Relaxed crystal structures

ZrVO3 (R-3), relaxed in r2SCAN+U:
{"group": "R-3", "cell": {"a": 5.384, "c": 14.279}, "sites": [["V", "6c", 0, 0, 0.3481], ["Zr", "6c", 0, 0, 0.1421], ["O", "18f", 0.3033, 0.0086, 0.2483]]}

ZrVO3 (R3c), relaxed in r2SCAN+U:
{"group": "R3c", "cell": {"a": 5.312, "c": 14.502}, "sites": [["Zr", "6a", 0, 0, 0], ["V", "6a", 0, 0, 0.202], ["O", "18b", 0.0054, 0.3059, 0.104]]}

ZrV2O5 (C2/c), relaxed in r2SCAN+U:
{"group": "C2/c", "cell": {"a": 10.209, "b": 5.322, "c": 7.221, "beta": 111.4}, "sites": [["Zr", "4a", 0, 0, 0], ["V", "8f", 0.1286, 0.4984, 0.2165], ["O", "4e", 0, 0.8002, 0.25], ["O", "8f", 0.0784, 0.6505, 0.9404], ["O", "8f", 0.1946, 0.1536, 0.1681]]}

ZrV6O8 (I-42m), relaxed in r2SCAN+U:
{"group": "I-42m", "cell": {"a": 6.142, "c": 8.678}, "sites": [["Zr", "2a", 0, 0, 0], ["V", "4c", 0, 0.5, 0], ["V", "8i", 0.2477, 0.2477, 0.2617], ["O", "4d", 0, 0.5, 0.25], ["O", "4e", 0, 0, 0.2417], ["O", "8i", 0.2413, 0.2413, 0.0112]]}

Zr2VO5 (Cc), relaxed in r2SCAN+U:
{"group": "Cc", "cell": {"a": 10.679, "b": 5.397, "c": 7.52, "beta": 111.48}, "sites": [["Zr", "4a", 0, 0.0092, 0], ["Zr", "4a", 0.1385, 0.4914, 0.2374], ["V", "4a", 0.8815, 0.5012, 0.2938], ["O", "4a", 0.0066, 0.8065, 0.2532], ["O", "4a", 0.084, 0.6517, 0.9595], ["O", "4a", 0.9274, 0.3258, 0.0697], ["O", "4a", 0.1883, 0.1594, 0.1618], ["O", "4a", 0.8146, 0.8441, 0.8536]]}

ZrVO3 (Pna21), relaxed in r2SCAN+U:
{"group": "Pna2_1", "cell": {"a": 5.511, "b": 5.348, "c": 7.682}, "sites": [["Zr", "4a", 0.9618, 0.9959, 0.89], ["V", "4a", 0.0265, 0.4996, 0.1148], ["O", "4a", 0.1003, 0.3537, 0.8609], ["O", "4a", 0.891, 0.1366, 0.1615], ["O", "4a", 0.2352, 0.7983, 0.0096]]}
